Relaxed structures from a DFT study of Ru on Mo's site beside a vacancy of S in free-standing monolayer 2H-MoS2

They can include metastable forms and reference structures, such as a clean host or a free molecule. Learned potentials proposed many of the starting structures, and made any amorphous part.

A slab (Mo35RuS71, charge +2), relaxed in r2SCAN+rVV10:
107
Lattice="19.0338 0 0 -9.5169 16.4837 0 0 0 19" pbc="T T F"
S 3.161 1.86 7.918
S 15.872 1.86 7.92
S -1.612 4.558 7.93
S 1.611 4.559 7.929
S 9.516 12.811 7.946
S -7.938 15.563 7.9
S 7.937 15.563 7.901
S -0.001 1.808 7.952
S 6.339 1.844 7.972
S 9.517 1.84 7.978
S 12.694 1.844 7.974
S 4.766 4.58 7.975
S 7.933 4.583 7.984
S 11.101 4.583 7.985
S 14.267 4.58 7.977
S -3.182 7.318 7.971
S 0 7.315 7.96
S 3.181 7.318 7.97
S 6.349 7.323 7.981
S 9.517 7.324 7.984
S 12.684 7.323 7.982
S -4.765 10.068 7.973
S -1.59 10.066 7.967
S 1.589 10.067 7.967
S 4.765 10.069 7.973
S 7.933 10.066 7.972
S 11.101 10.066 7.972
S -6.346 12.814 7.951
S -3.173 12.817 7.96
S 0 12.82 7.965
S 3.173 12.818 7.961
S 6.345 12.814 7.952
S -4.761 15.573 7.951
S -1.587 15.575 7.966
S 1.587 15.575 7.967
S 4.76 15.573 7.953
Ru 9.517 16.464 9.384
Mo 3.128 0.007 9.476
Mo 6.333 0.009 9.517
Mo 9.517 0.004 9.527
Mo 12.7 0.009 9.519
Mo 15.905 0.007 9.478
Mo -1.565 2.728 9.462
Mo 1.564 2.728 9.461
Mo 4.737 2.745 9.528
Mo 7.927 2.75 9.536
Mo 11.106 2.75 9.537
Mo 14.296 2.745 9.53
Mo 0 5.45 9.486
Mo 3.17 5.482 9.525
Mo 6.344 5.493 9.54
Mo 9.517 5.496 9.544
Mo 12.689 5.493 9.542
Mo 15.863 5.482 9.527
Mo -1.587 8.228 9.52
Mo 1.587 8.228 9.52
Mo 4.761 8.238 9.534
Mo 7.932 8.243 9.539
Mo 11.101 8.243 9.539
Mo 14.272 8.238 9.534
Mo -3.177 10.989 9.523
Mo 0 10.984 9.52
Mo 3.176 10.989 9.523
Mo 6.354 10.995 9.525
Mo 9.517 10.995 9.522
Mo 12.679 10.995 9.525
Mo -4.769 13.74 9.508
Mo -1.591 13.739 9.519
Mo 1.59 13.739 9.519
Mo 4.768 13.74 9.509
Mo -7.938 13.761 9.489
Mo 7.937 13.761 9.489
S 3.096 1.82 11.039
S 15.938 1.82 11.041
S -1.551 4.51 11.034
S 1.551 4.51 11.033
S -4.796 15.581 11.049
S -7.999 15.653 11.001
S 8 15.653 11.002
S 6.328 1.828 11.081
S 9.516 1.829 11.091
S 12.705 1.828 11.083
S 4.75 4.573 11.086
S 7.928 4.576 11.099
S 11.104 4.576 11.1
S 14.283 4.574 11.088
S -3.166 7.318 11.083
S 0 7.288 11.062
S 3.166 7.318 11.082
S 6.343 7.329 11.096
S 9.516 7.33 11.1
S 12.689 7.329 11.097
S -4.764 10.081 11.083
S -1.586 10.066 11.076
S 1.586 10.066 11.076
S 4.763 10.08 11.083
S 7.934 10.085 11.088
S 11.099 10.085 11.088
S -6.362 12.847 11.066
S -3.183 12.827 11.073
S -0.001 12.821 11.074
S 3.182 12.827 11.073
S 6.362 12.847 11.066
S 9.517 12.849 11.059
S -1.596 15.569 11.075
S 1.595 15.569 11.076
S 4.795 15.58 11.051

A slab (Mo35RuS71), relaxed in r2SCAN+rVV10:
107
Lattice="19.0338 0 0 -9.5169 16.4837 0 0 0 19" pbc="T T F"
S 0 1.765 7.92
S 3.172 1.837 7.928
S 15.862 1.837 7.927
S -1.598 4.575 7.915
S 1.598 4.576 7.916
S 9.517 12.81 7.946
S -7.891 15.551 7.89
S 7.89 15.551 7.889
S 6.345 1.839 7.982
S 9.516 1.838 7.998
S 12.688 1.84 7.982
S 4.761 4.579 7.982
S 7.931 4.58 8.002
S 11.102 4.58 8.001
S 14.272 4.578 7.981
S -3.177 7.32 7.98
S 0 7.335 7.96
S 3.176 7.321 7.98
S 6.345 7.323 7.996
S 9.516 7.322 8.001
S 12.688 7.322 7.996
S -4.759 10.067 7.988
S -1.588 10.075 7.981
S 1.587 10.075 7.981
S 4.758 10.067 7.988
S 7.929 10.066 7.986
S 11.104 10.066 7.986
S -6.333 12.81 7.961
S -3.167 12.818 7.98
S 0 12.823 7.986
S 3.166 12.818 7.98
S 6.332 12.81 7.961
S -4.741 15.567 7.96
S -1.581 15.572 7.986
S 1.581 15.572 7.986
S 4.741 15.567 7.959
Ru 9.516 16.388 9.322
Mo -1.52 2.757 9.428
Mo 1.521 2.757 9.428
Mo 3.162 0.008 9.483
Mo 6.34 0.005 9.532
Mo 9.517 0.003 9.548
Mo 12.694 0.005 9.532
Mo 15.872 0.007 9.482
Mo 4.738 2.746 9.523
Mo 14.296 2.746 9.523
Mo -3.156 5.475 9.523
Mo 0 5.473 9.486
Mo 3.155 5.475 9.524
Mo -4.755 8.236 9.545
Mo -1.586 8.235 9.528
Mo 1.585 8.235 9.528
Mo 4.754 8.236 9.546
Mo -6.348 10.995 9.536
Mo -3.173 10.989 9.539
Mo 0 10.988 9.538
Mo 3.172 10.989 9.539
Mo 6.347 10.995 9.536
Mo 9.516 10.998 9.529
Mo -4.761 13.74 9.523
Mo -1.588 13.739 9.54
Mo 1.587 13.739 9.54
Mo 4.76 13.74 9.523
Mo -7.93 13.759 9.483
Mo 7.929 13.759 9.483
Mo 7.923 2.747 9.553
Mo 11.11 2.747 9.552
Mo 6.337 5.492 9.551
Mo 9.517 5.493 9.559
Mo 12.696 5.492 9.551
Mo 7.929 8.243 9.552
Mo 11.104 8.243 9.552
S 3.067 1.84 11.03
S 15.966 1.841 11.03
S -8.002 15.665 10.973
S 8.001 15.665 10.973
S 6.316 1.83 11.094
S 9.517 1.831 11.107
S 12.717 1.83 11.094
S -1.523 4.511 11.052
S 1.523 4.511 11.052
S 4.732 4.564 11.09
S 7.922 4.576 11.111
S 11.111 4.576 11.111
S 14.301 4.565 11.089
S -3.157 7.303 11.088
S -0.001 7.296 11.065
S 3.156 7.304 11.088
S 6.337 7.325 11.107
S 9.517 7.33 11.111
S 12.696 7.325 11.106
S -4.761 10.077 11.095
S -1.586 10.065 11.09
S 1.585 10.065 11.09
S 4.76 10.077 11.095
S 7.934 10.089 11.096
S 11.099 10.089 11.096
S -3.182 12.826 11.09
S 0 12.82 11.095
S 3.181 12.826 11.09
S -6.365 12.851 11.072
S 6.364 12.851 11.072
S 9.516 12.862 11.053
S -4.785 15.581 11.065
S -1.595 15.571 11.096
S 1.595 15.571 11.096
S 4.785 15.581 11.064

A slab (Mo35RuS71, net moment 2 μB), relaxed in r2SCAN+rVV10:
107
Lattice="19.0338 0 0 -9.5169 16.4837 0 0 0 19" pbc="T T F"
S -0.002 1.774 7.946
S 3.196 1.827 7.908
S 15.837 1.827 7.912
S -1.596 4.58 7.926
S 1.594 4.58 7.924
S -7.898 15.557 7.896
S 7.896 15.557 7.898
S 6.353 1.838 7.97
S 9.517 1.836 7.985
S 12.681 1.838 7.973
S 4.763 4.582 7.973
S 7.933 4.584 7.989
S 11.101 4.584 7.99
S 14.27 4.582 7.975
S -3.176 7.322 7.982
S -0.001 7.324 7.973
S 3.175 7.323 7.98
S 6.346 7.329 7.99
S 9.517 7.33 7.994
S 12.687 7.328 7.992
S -4.76 10.07 7.988
S -1.587 10.069 7.984
S 1.586 10.069 7.984
S 4.759 10.07 7.988
S 7.93 10.075 7.986
S 11.102 10.075 7.986
S -6.337 12.815 7.964
S -3.165 12.813 7.977
S 0 12.816 7.983
S 3.165 12.813 7.978
S 6.335 12.816 7.965
S 9.516 12.822 7.956
S -4.738 15.56 7.952
S -1.579 15.566 7.976
S 1.58 15.567 7.978
S 4.737 15.561 7.955
Mo 1.58 2.731 9.42
Mo 17.453 2.731 9.422
Ru 9.517 16.403 9.35
Mo 3.173 0.007 9.479
Mo 6.345 0.003 9.521
Mo 9.517 0.001 9.537
Mo 12.688 0.003 9.524
Mo 15.86 0.008 9.482
Mo 4.748 2.743 9.514
Mo 7.928 2.748 9.539
Mo 11.105 2.748 9.54
Mo 14.285 2.743 9.517
Mo -3.163 5.476 9.523
Mo -0.001 5.467 9.504
Mo 3.162 5.476 9.521
Mo 6.341 5.494 9.541
Mo 9.516 5.497 9.548
Mo 12.692 5.494 9.543
Mo -4.757 8.238 9.544
Mo -1.585 8.232 9.535
Mo 1.585 8.232 9.534
Mo 4.756 8.238 9.544
Mo 7.93 8.247 9.547
Mo 11.103 8.248 9.548
Mo -6.349 10.998 9.537
Mo -3.172 10.987 9.54
Mo 0 10.984 9.54
Mo 3.171 10.987 9.54
Mo 6.348 10.998 9.538
Mo 9.517 11.005 9.532
Mo -4.757 13.739 9.52
Mo -1.586 13.736 9.535
Mo 1.586 13.736 9.536
Mo 4.757 13.739 9.522
Mo -7.929 13.767 9.491
Mo 7.928 13.767 9.492
S 3.103 1.828 11.035
S 15.931 1.828 11.039
S -1.549 4.498 11.046
S 1.549 4.497 11.044
S -7.985 15.672 10.988
S 7.986 15.672 10.989
S 6.326 1.83 11.082
S 9.516 1.831 11.095
S 12.706 1.83 11.084
S 4.741 4.564 11.08
S 7.925 4.577 11.099
S 11.107 4.577 11.101
S 14.291 4.565 11.083
S -3.163 7.304 11.09
S 0 7.293 11.076
S 3.162 7.303 11.089
S 6.341 7.325 11.1
S 9.516 7.331 11.104
S 12.692 7.325 11.102
S -4.762 10.078 11.095
S -1.586 10.064 11.094
S 1.585 10.063 11.094
S 4.761 10.077 11.095
S 7.934 10.091 11.096
S 11.099 10.091 11.096
S -3.178 12.825 11.088
S -0.001 12.82 11.093
S 3.177 12.825 11.089
S -6.361 12.854 11.074
S 6.36 12.853 11.075
S 9.517 12.868 11.06
S -4.775 15.579 11.059
S -1.593 15.571 11.087
S 1.591 15.571 11.089
S 4.774 15.579 11.062

A slab (Mo35RuS71, charge +1, net moment 1 μB), relaxed in r2SCAN+rVV10:
107
Lattice="19.0338 0 0 -9.5169 16.4837 0 0 0 19" pbc="T T F"
S -0.001 1.79 7.938
S 3.164 1.851 7.93
S 15.869 1.851 7.932
S -1.606 4.562 7.926
S 1.604 4.563 7.925
S 9.516 12.81 7.943
S -7.911 15.558 7.892
S 7.91 15.558 7.893
S 6.342 1.843 7.979
S 9.517 1.84 7.992
S 12.692 1.843 7.982
S 4.763 4.579 7.981
S 7.932 4.581 7.995
S 11.102 4.581 7.996
S 14.27 4.578 7.983
S -3.179 7.317 7.978
S 0 7.323 7.961
S 3.178 7.318 7.977
S 6.347 7.322 7.989
S 9.517 7.322 7.994
S 12.686 7.322 7.99
S -4.761 10.067 7.981
S -1.589 10.07 7.975
S 1.588 10.07 7.975
S 4.761 10.067 7.981
S 7.93 10.066 7.978
S 11.103 10.065 7.978
S -6.338 12.812 7.955
S -3.169 12.818 7.972
S 0 12.822 7.978
S 3.169 12.819 7.973
S 6.337 12.812 7.956
S -4.75 15.571 7.956
S -1.584 15.575 7.98
S 1.584 15.575 7.981
S 4.75 15.571 7.958
Ru 9.516 16.424 9.345
Mo 3.146 0.009 9.481
Mo 6.336 0.008 9.527
Mo 9.517 0.004 9.541
Mo 12.697 0.008 9.529
Mo 15.887 0.009 9.483
Mo -1.536 2.747 9.453
Mo 1.536 2.747 9.452
Mo 4.738 2.746 9.528
Mo 7.924 2.749 9.548
Mo 11.109 2.749 9.549
Mo 14.296 2.746 9.531
Mo -3.163 5.476 9.529
Mo 0 5.458 9.488
Mo 3.162 5.476 9.527
Mo 6.34 5.493 9.548
Mo 12.693 5.493 9.549
Mo -1.587 8.23 9.526
Mo 1.586 8.23 9.525
Mo 4.758 8.236 9.54
Mo 7.93 8.243 9.546
Mo 11.103 8.243 9.546
Mo 14.276 8.236 9.541
Mo -3.175 10.988 9.532
Mo 0 10.985 9.531
Mo 3.174 10.988 9.532
Mo 6.351 10.995 9.53
Mo 9.517 10.997 9.524
Mo 12.683 10.995 9.53
Mo -4.765 13.74 9.516
Mo -1.589 13.739 9.532
Mo 1.589 13.739 9.533
Mo 4.765 13.74 9.517
Mo -7.934 13.76 9.482
Mo 7.933 13.759 9.483
Mo 9.517 5.495 9.554
S 3.08 1.831 11.038
S 15.954 1.831 11.04
S -8.003 15.66 10.983
S 8.003 15.659 10.984
S 6.321 1.83 11.091
S 9.516 1.831 11.102
S 12.711 1.83 11.094
S -1.538 4.515 11.052
S 1.538 4.515 11.051
S 4.741 4.569 11.092
S 7.925 4.577 11.107
S 11.107 4.578 11.108
S 14.292 4.569 11.094
S -3.162 7.31 11.087
S 0 7.29 11.064
S 3.161 7.31 11.086
S 6.341 7.327 11.103
S 9.516 7.331 11.106
S 12.692 7.328 11.103
S -4.763 10.079 11.089
S -1.586 10.064 11.084
S 1.585 10.064 11.084
S 4.762 10.078 11.09
S 7.935 10.088 11.091
S 11.099 10.088 11.091
S -6.365 12.85 11.067
S -3.183 12.826 11.082
S -0.001 12.82 11.086
S 3.182 12.826 11.083
S 6.365 12.849 11.069
S 9.517 12.856 11.053
S -4.79 15.581 11.059
S -1.596 15.571 11.089
S 1.595 15.57 11.09
S 4.79 15.58 11.061

A slab (Mo35RuS71, charge +1, net moment 3 μB), relaxed in r2SCAN+rVV10:
107
Lattice="19.0338 0 0 -9.5169 16.4837 0 0 0 19" pbc="T T F"
S -0.001 1.773 7.934
S 3.197 1.825 7.908
S 15.835 1.825 7.908
S -1.595 4.577 7.921
S 1.593 4.577 7.921
S -7.902 15.556 7.898
S 7.9 15.556 7.898
S 6.355 1.835 7.969
S 9.516 1.835 7.983
S 12.678 1.835 7.969
S 4.764 4.581 7.973
S 7.933 4.584 7.989
S 11.099 4.584 7.989
S 14.268 4.581 7.973
S -3.177 7.321 7.983
S -0.001 7.323 7.974
S 3.176 7.321 7.983
S 6.347 7.329 7.993
S 9.516 7.331 7.997
S 12.686 7.329 7.993
S -4.762 10.071 7.99
S -1.587 10.069 7.985
S 1.586 10.069 7.985
S 4.76 10.071 7.991
S 7.931 10.076 7.989
S 11.101 10.075 7.989
S -6.339 12.816 7.967
S -3.167 12.812 7.978
S -0.001 12.815 7.982
S 3.166 12.812 7.978
S 6.337 12.816 7.967
S 9.516 12.821 7.959
S -4.739 15.558 7.952
S -1.58 15.565 7.975
S 1.579 15.565 7.975
S 4.737 15.559 7.952
Mo 1.579 2.725 9.414
Mo 17.453 2.725 9.414
Ru 9.516 16.412 9.354
Mo 3.175 0.009 9.478
Mo 6.345 0.001 9.519
Mo 9.516 0.001 9.533
Mo 12.688 0.001 9.519
Mo 15.858 0.009 9.478
Mo 4.753 2.742 9.511
Mo 7.928 2.747 9.537
Mo 11.104 2.747 9.537
Mo 14.28 2.742 9.511
Mo -3.16 5.472 9.519
Mo -0.001 5.465 9.5
Mo 3.159 5.472 9.519
Mo 6.341 5.492 9.541
Mo 9.516 5.496 9.548
Mo 12.692 5.492 9.54
Mo -1.586 8.23 9.533
Mo 1.585 8.23 9.533
Mo 4.757 8.237 9.544
Mo 7.93 8.248 9.549
Mo 11.103 8.248 9.549
Mo 14.275 8.237 9.544
Mo -6.349 10.999 9.539
Mo -3.172 10.987 9.54
Mo -0.001 10.984 9.538
Mo 3.171 10.987 9.54
Mo 6.348 10.999 9.539
Mo 9.516 11.006 9.535
Mo -4.757 13.739 9.521
Mo -1.587 13.735 9.533
Mo 1.585 13.735 9.533
Mo 4.756 13.739 9.521
Mo -7.93 13.769 9.495
Mo 7.929 13.769 9.495
S 3.103 1.829 11.03
S 15.929 1.829 11.03
S -1.548 4.491 11.038
S 1.546 4.491 11.038
S -7.984 15.676 10.985
S 7.983 15.676 10.985
S 6.328 1.828 11.078
S 9.516 1.829 11.091
S 12.705 1.828 11.078
S 4.741 4.561 11.076
S 7.925 4.575 11.096
S 11.107 4.575 11.096
S 14.291 4.561 11.076
S -3.162 7.3 11.083
S -0.001 7.29 11.071
S 3.161 7.3 11.083
S 6.34 7.323 11.099
S 9.516 7.33 11.102
S 12.692 7.323 11.099
S -4.761 10.077 11.094
S -1.586 10.063 11.091
S 1.585 10.063 11.091
S 4.76 10.077 11.094
S 7.933 10.091 11.096
S 11.099 10.091 11.096
S -3.177 12.826 11.086
S -0.001 12.821 11.089
S 3.176 12.826 11.086
S -6.359 12.855 11.073
S 6.358 12.855 11.073
S 9.516 12.869 11.06
S -4.774 15.58 11.059
S -1.592 15.57 11.084
S 1.591 15.57 11.084
S 4.772 15.58 11.06

A slab (Mo35RuS71, charge +1, net moment 1 μB), relaxed in HSE06:
107
Lattice="18.902 0 0 -9.451 16.3696 0 0 0 19" pbc="T T F"
S 0 1.779 7.947
S 3.144 1.838 7.941
S 15.758 1.84 7.94
S -1.595 4.53 7.935
S 1.595 4.531 7.934
S -7.852 15.452 7.903
S 7.851 15.451 7.901
S 6.299 1.83 7.989
S 9.451 1.828 8
S 12.603 1.83 7.989
S 4.73 4.547 7.99
S 14.171 4.547 7.99
S 7.877 4.55 8.003
S 11.025 4.55 8.003
S -3.157 7.267 7.985
S 0 7.273 7.968
S 3.156 7.267 7.985
S 6.303 7.272 7.997
S 9.451 7.273 8.001
S 12.598 7.272 7.997
S -4.728 9.998 7.989
S -1.578 10.001 7.983
S 1.577 10.001 7.982
S 4.727 9.998 7.988
S 7.875 9.998 7.985
S 11.026 9.997 7.985
S -6.292 12.724 7.963
S -3.147 12.73 7.981
S -0.001 12.734 7.986
S 3.146 12.73 7.98
S 6.291 12.724 7.963
S 9.451 12.723 7.951
S -4.717 15.464 7.967
S -1.573 15.467 7.989
S 1.572 15.467 7.988
S 4.716 15.464 7.966
Ru 9.449 16.308 9.342
Mo 3.124 0.009 9.487
Mo 6.293 0.008 9.529
Mo 9.451 0.005 9.541
Mo 12.609 0.008 9.529
Mo 15.777 0.008 9.485
Mo -1.528 2.729 9.454
Mo 1.529 2.73 9.453
Mo 4.707 2.728 9.53
Mo 7.87 2.731 9.548
Mo 11.032 2.731 9.548
Mo 14.195 2.728 9.53
Mo -3.141 5.439 9.528
Mo 0 5.421 9.488
Mo 3.14 5.439 9.528
Mo 6.296 5.456 9.548
Mo 12.605 5.456 9.548
Mo -1.576 8.174 9.525
Mo 1.575 8.174 9.525
Mo 4.725 8.18 9.54
Mo 7.876 8.188 9.545
Mo 11.026 8.188 9.545
Mo 14.177 8.18 9.54
Mo -3.152 10.913 9.532
Mo 0 10.909 9.53
Mo 3.152 10.912 9.532
Mo 6.306 10.92 9.529
Mo 9.451 10.923 9.523
Mo 12.595 10.92 9.53
Mo -4.731 13.646 9.517
Mo -1.578 13.644 9.533
Mo 1.578 13.644 9.533
Mo 4.731 13.645 9.517
Mo -7.878 13.666 9.483
Mo 7.877 13.666 9.482
Mo 9.451 5.458 9.553
S 3.064 1.82 11.034
S 15.838 1.819 11.033
S -1.528 4.487 11.045
S 1.529 4.487 11.045
S 9.45 12.769 11.044
S -7.951 15.55 10.976
S 7.948 15.549 10.976
S 6.279 1.818 11.086
S 9.451 1.82 11.094
S 12.623 1.818 11.085
S 4.709 4.539 11.085
S 7.871 4.547 11.099
S 11.031 4.547 11.099
S 14.192 4.538 11.085
S 0 7.24 11.056
S -3.14 7.26 11.078
S 3.139 7.261 11.079
S 6.297 7.278 11.094
S 9.451 7.282 11.098
S 12.604 7.278 11.094
S -4.73 10.009 11.081
S -1.575 9.994 11.076
S 1.574 9.995 11.076
S 4.729 10.009 11.081
S 7.88 10.019 11.082
S 11.022 10.019 11.083
S -3.16 12.737 11.075
S 0 12.731 11.078
S 3.159 12.737 11.075
S -6.321 12.761 11.06
S 6.32 12.76 11.06
S -4.755 15.472 11.055
S -1.584 15.463 11.082
S 1.584 15.463 11.082
S 4.755 15.472 11.053

A slab (Mo35RuS71, net moment 2 μB), relaxed in HSE06:
107
Lattice="18.902 0 0 -9.451 16.3696 0 0 0 19" pbc="T T F"
S 0 1.766 7.946
S 3.18 1.81 7.915
S 15.723 1.81 7.914
S -1.584 4.558 7.929
S 1.584 4.558 7.929
S -7.837 15.449 7.904
S 7.837 15.449 7.904
S 6.311 1.824 7.978
S 9.451 1.823 7.993
S 12.591 1.824 7.978
S 4.731 4.552 7.981
S 7.878 4.553 7.997
S 11.023 4.553 7.997
S 14.17 4.552 7.98
S -3.153 7.276 7.989
S 0 7.278 7.982
S 3.153 7.276 7.989
S 6.302 7.279 8
S 9.451 7.28 8.003
S 12.599 7.279 7.999
S -4.726 10.002 7.998
S -1.575 10.001 7.995
S 1.575 10.001 7.995
S 4.726 10.002 7.998
S 7.875 10.005 7.995
S 11.026 10.005 7.994
S -6.29 12.726 7.972
S -3.142 12.725 7.988
S 0 12.727 7.995
S 3.142 12.725 7.988
S 6.289 12.725 7.973
S 9.451 12.731 7.962
S -4.702 15.452 7.964
S -1.568 15.458 7.987
S 1.567 15.458 7.987
S 4.702 15.452 7.964
Ru 9.451 16.287 9.341
Mo 1.574 2.718 9.414
Mo 17.328 2.718 9.414
Mo 3.151 0.003 9.482
Mo 6.302 0.003 9.524
Mo 9.451 0.002 9.538
Mo 12.6 0.004 9.524
Mo 15.751 0.004 9.482
Mo 4.718 2.724 9.513
Mo 7.874 2.73 9.539
Mo 11.028 2.73 9.539
Mo 14.184 2.724 9.512
Mo -3.142 5.441 9.519
Mo 0 5.434 9.504
Mo 3.141 5.442 9.52
Mo 6.298 5.457 9.541
Mo 9.451 5.46 9.548
Mo 12.604 5.457 9.54
Mo -4.724 8.182 9.544
Mo -1.575 8.177 9.536
Mo 1.574 8.177 9.536
Mo 4.724 8.182 9.545
Mo 7.876 8.191 9.548
Mo 11.026 8.191 9.548
Mo -6.304 10.922 9.538
Mo -3.15 10.912 9.543
Mo 0 10.909 9.544
Mo 3.15 10.912 9.543
Mo 6.304 10.923 9.539
Mo 9.451 10.929 9.532
Mo -4.723 13.643 9.523
Mo -1.575 13.641 9.539
Mo 1.575 13.641 9.539
Mo 4.723 13.643 9.523
Mo -7.873 13.671 9.49
Mo 7.873 13.672 9.49
S 3.085 1.817 11.026
S 15.816 1.818 11.026
S -1.542 4.47 11.035
S 1.541 4.47 11.035
S -7.933 15.563 10.976
S 7.932 15.563 10.976
S 6.283 1.819 11.075
S 9.451 1.82 11.087
S 12.619 1.82 11.074
S 4.709 4.533 11.071
S 7.871 4.546 11.091
S 11.031 4.546 11.091
S 14.193 4.533 11.071
S 0 7.245 11.07
S -3.142 7.253 11.081
S 3.141 7.253 11.082
S 6.297 7.274 11.093
S 9.451 7.281 11.096
S 12.604 7.274 11.093
S -4.729 10.008 11.089
S -1.575 9.995 11.089
S 1.575 9.995 11.089
S 4.729 10.008 11.089
S 7.88 10.021 11.088
S 11.022 10.021 11.088
S -3.156 12.737 11.084
S 0 12.732 11.088
S 3.156 12.737 11.084
S -6.317 12.765 11.067
S 6.317 12.765 11.067
S 9.451 12.779 11.051
S -4.74 15.471 11.055
S -1.581 15.464 11.082
S 1.58 15.465 11.082
S 4.74 15.471 11.054

A slab (Mo35RuS71), relaxed in HSE06:
107
Lattice="18.902 0 0 -9.451 16.3696 0 0 0 19" pbc="T T F"
S 0 1.758 7.93
S 3.158 1.818 7.93
S 15.744 1.818 7.93
S -1.587 4.551 7.923
S 1.587 4.551 7.923
S -7.834 15.444 7.9
S 7.833 15.444 7.9
S 6.304 1.826 7.986
S 9.451 1.825 8.002
S 12.598 1.826 7.986
S 4.729 4.548 7.987
S 14.173 4.548 7.987
S 7.877 4.55 8.005
S 11.025 4.55 8.005
S -3.154 7.272 7.989
S 0 7.285 7.972
S 3.154 7.272 7.989
S 6.302 7.274 8.002
S 9.451 7.274 8.006
S 12.6 7.275 8.002
S -4.725 9.999 7.997
S -1.576 10.005 7.991
S 1.576 10.005 7.991
S 4.725 9.999 7.997
S 7.874 9.999 7.993
S 11.027 9.999 7.993
S -6.288 12.722 7.97
S -3.143 12.728 7.989
S 0 12.733 7.995
S 3.143 12.728 7.989
S 6.287 12.722 7.97
S 9.451 12.724 7.956
S -4.707 15.457 7.969
S -1.569 15.463 7.993
S 1.569 15.463 7.993
S 4.707 15.457 7.969
Ru 9.451 16.276 9.327
Mo -1.525 2.738 9.422
Mo 1.525 2.737 9.422
Mo 3.141 0.005 9.485
Mo 6.298 0.005 9.53
Mo 9.451 0.003 9.545
Mo 12.604 0.005 9.53
Mo 15.761 0.005 9.485
Mo 4.709 2.726 9.519
Mo 7.87 2.729 9.548
Mo 11.032 2.729 9.548
Mo 14.193 2.727 9.519
Mo -3.136 5.439 9.523
Mo 0 5.436 9.491
Mo 3.135 5.439 9.523
Mo 6.295 5.455 9.547
Mo 12.607 5.455 9.547
Mo -4.723 8.18 9.545
Mo -1.575 8.179 9.53
Mo 1.575 8.179 9.53
Mo 4.723 8.18 9.545
Mo -6.304 10.92 9.537
Mo -3.15 10.913 9.541
Mo 0 10.911 9.54
Mo 3.15 10.913 9.541
Mo 6.304 10.92 9.537
Mo 9.451 10.924 9.529
Mo -4.726 13.644 9.524
Mo -1.576 13.643 9.54
Mo 1.576 13.643 9.541
Mo 4.726 13.644 9.524
Mo -7.874 13.665 9.485
Mo 7.874 13.665 9.485
Mo 9.451 5.457 9.555
Mo 7.875 8.187 9.55
Mo 11.027 8.187 9.55
S 3.057 1.827 11.022
S 15.845 1.827 11.022
S -1.519 4.481 11.043
S 1.519 4.481 11.043
S 9.451 12.774 11.047
S -7.942 15.555 10.968
S 7.942 15.555 10.968
S 6.275 1.819 11.082
S 9.451 1.82 11.095
S 12.627 1.819 11.082
S 4.703 4.533 11.078
S 7.868 4.546 11.099
S 11.033 4.546 11.099
S 14.199 4.533 11.078
S 0 7.246 11.06
S -3.137 7.253 11.08
S 3.137 7.253 11.08
S 6.295 7.275 11.097
S 9.451 7.28 11.1
S 12.607 7.275 11.096
S -4.728 10.007 11.088
S -1.575 9.995 11.084
S 1.574 9.995 11.084
S 4.728 10.007 11.088
S 7.88 10.019 11.087
S 11.022 10.02 11.087
S -3.158 12.737 11.083
S 0 12.732 11.088
S 3.158 12.737 11.083
S -6.32 12.762 11.065
S 6.32 12.762 11.065
S -4.748 15.472 11.057
S -1.583 15.464 11.087
S 1.583 15.464 11.087
S 4.748 15.472 11.057

A slab (Mo35RuS71, charge -1, net moment 1 μB), relaxed in r2SCAN+rVV10:
107
Lattice="19.0338 0 0 -9.5169 16.4837 0 0 0 19" pbc="T T F"
S 0.009 1.732 7.939
S 3.213 1.841 7.922
S 15.85 1.823 7.923
S -1.59 4.575 7.925
S 1.602 4.566 7.929
S 7.839 15.521 7.872
S -7.907 15.589 7.919
S 6.362 1.843 7.99
S 9.521 1.837 8.01
S 12.684 1.836 7.988
S 4.773 4.588 7.99
S 7.938 4.586 8.016
S 11.105 4.584 8.015
S 14.274 4.58 7.99
S -3.175 7.322 7.996
S 0.002 7.329 7.975
S 3.174 7.319 7.994
S 6.348 7.33 8.014
S 9.52 7.331 8.021
S 12.689 7.329 8.014
S -4.762 10.074 8.008
S -1.589 10.071 7.999
S 1.582 10.068 7.999
S 4.751 10.062 8.006
S 7.929 10.074 8.006
S 11.104 10.078 8.007
S -6.342 12.828 7.98
S -3.167 12.816 7.996
S -0.004 12.814 8
S 3.153 12.807 7.993
S 6.315 12.797 7.973
S 9.516 12.826 7.967
S -4.724 15.563 7.956
S -1.575 15.567 7.995
S 1.573 15.564 7.996
S 4.718 15.552 7.963
Ru 9.422 16.347 9.332
Mo -1.535 2.734 9.419
Mo 1.568 2.718 9.411
Mo 3.214 0.042 9.482
Mo 6.35 0.001 9.538
Mo 12.684 -0.001 9.539
Mo 14.294 2.739 9.524
Mo 4.756 2.754 9.529
Mo -3.152 5.471 9.531
Mo 0.006 5.467 9.5
Mo 3.159 5.473 9.531
Mo -1.583 8.231 9.545
Mo 1.583 8.23 9.545
Mo 9.515 11.011 9.548
Mo -4.759 13.748 9.535
Mo 4.743 13.731 9.534
Mo -7.933 13.787 9.5
Mo 7.904 13.756 9.495
Mo 6.333 16.474 9.479
Mo 9.518 0 9.558
Mo 7.933 2.75 9.564
Mo 11.113 2.747 9.563
Mo 6.344 5.498 9.564
Mo 9.522 5.498 9.575
Mo 12.7 5.493 9.563
Mo -4.753 8.239 9.563
Mo 4.751 8.233 9.563
Mo 7.932 8.25 9.571
Mo 11.106 8.251 9.571
Mo -6.349 11.008 9.555
Mo -3.172 10.989 9.557
Mo -0.003 10.983 9.556
Mo 3.165 10.983 9.557
Mo 6.338 10.991 9.554
Mo -1.586 13.736 9.554
Mo 1.58 13.732 9.554
S 3.095 1.847 11.046
S 15.962 1.826 11.029
S 1.533 4.478 11.047
S 7.953 15.643 11
S -8.001 15.721 10.964
S 6.328 1.829 11.101
S 9.522 1.83 11.117
S 12.72 1.826 11.099
S -1.522 4.487 11.052
S 4.737 4.569 11.097
S 7.928 4.578 11.124
S 11.117 4.576 11.123
S 14.307 4.557 11.094
S -3.154 7.297 11.101
S 0.001 7.284 11.08
S 3.153 7.294 11.104
S 6.339 7.328 11.123
S 9.52 7.335 11.128
S 12.7 7.326 11.122
S -4.762 10.082 11.113
S -1.587 10.06 11.108
S 1.58 10.057 11.109
S 4.753 10.072 11.114
S 7.933 10.097 11.113
S 11.099 10.101 11.113
S -3.182 12.828 11.103
S -0.004 12.816 11.111
S 3.17 12.82 11.106
S 6.346 12.846 11.087
S -6.371 12.873 11.086
S 9.512 12.883 11.065
S -4.772 15.586 11.077
S -1.592 15.57 11.107
S 1.591 15.567 11.107
S 4.77 15.575 11.07
